Relaxed structures: Pm-3m ScF3(110) on Fm-3m CeO2(110)

1 cell of ScF3(110) on 1 of CeO2(110), with [001] along [1-10]; the film is strained by −4.9% and −4.9% in the plane and +4.4% along its normal. The learned potential PET-MAD placed the film on the substrate, for up to three pairs of terminations. DFT then relaxed up to 6 Å on each side of the interface, with the rest of the substrate held and the rest of the film rigid, and the same atoms of each slab alone.

The interface (10 Ce, 21 F, 20 O and 7 Sc atoms), relaxed in r2SCAN+rVV10:
58
Lattice="3.8341 0 0 0 5.4222 0 0 0 51.2" pbc="T T F"
O 0 1.415 6.619
O 3.826 3.987 6.623
Ce 1.918 2.706 6.747
Ce 0.001 5.419 8.383
O 1.92 1.36 8.494
O 1.917 4.057 8.494
O 0.001 1.354 10.41
O 3.833 4.06 10.409
Ce 1.918 2.711 10.454
Ce 0 0 12.318
O 1.917 1.355 12.318
O 1.917 4.067 12.318
O 0 1.355 14.235
Ce 1.917 2.711 14.235
O 0 4.067 14.235
Ce 0 0 16.152
O 1.917 1.355 16.152
O 1.917 4.067 16.152
O 0 1.355 18.069
Ce 1.917 2.711 18.069
O 0 4.067 18.069
Ce 3.834 0.001 19.981
O 1.911 1.367 19.991
O 1.921 4.078 19.983
O 3.817 1.324 21.922
Ce 1.915 2.721 21.918
O 0.016 4.045 21.888
O 1.962 4.162 23.772
Ce 0.009 5.414 23.788
O 1.863 1.449 23.857
F 0.087 3.44 25.275
Sc 2.044 2.676 25.54
F 3.623 1.094 25.712
F 1.965 4.409 26.673
F 1.751 1.816 27.31
Sc 1.922 0.091 28.387
F 0.007 5.233 28.378
F 1.935 1.428 29.875
F 1.935 4.139 29.875
F 0.018 2.784 31.363
Sc 1.935 2.784 31.363
F 1.935 1.428 32.851
F 1.935 4.139 32.851
F 0.018 0.073 34.339
Sc 1.935 0.073 34.339
F 1.935 1.428 35.827
F 1.935 4.139 35.827
F 0.018 2.784 37.315
Sc 1.935 2.784 37.315
F 1.935 1.428 38.803
F 1.935 4.139 38.803
Sc 1.938 0.059 40.287
F 0.021 0.196 40.318
F 1.936 1.509 41.73
F 1.942 4.18 41.783
Sc 1.946 2.717 43.268
F 0.03 3.261 43.566
F 1.945 1.418 44.574

The strained slab of Pm-3m ScF3(110) alone (21 F and 7 Sc atoms), relaxed in r2SCAN+rVV10:
28
Lattice="3.8341 0 0 0 5.4222 0 0 0 33.6" pbc="T T F"
F 1.918 1.383 6.63
F 0 3.273 7.582
Sc 1.917 2.735 7.875
F 1.911 1.538 9.429
F 1.915 4.192 9.361
F 3.829 0.226 10.826
Sc 1.912 0.074 10.854
F 1.911 1.44 12.34
F 1.911 4.151 12.34
Sc 1.911 2.796 13.828
F 3.828 2.796 13.828
F 1.911 1.44 15.316
F 1.911 4.151 15.316
Sc 1.911 0.085 16.804
F 3.828 0.085 16.804
F 1.911 1.44 18.292
F 1.911 4.151 18.292
Sc 1.911 2.796 19.78
F 3.828 2.796 19.78
F 1.911 1.44 21.268
F 1.911 4.151 21.268
Sc 1.913 0.071 22.751
F 3.83 0.207 22.782
F 1.911 1.521 24.195
F 1.917 4.192 24.247
Sc 1.921 2.729 25.732
F 0.006 3.273 26.03
F 1.921 1.429 27.038
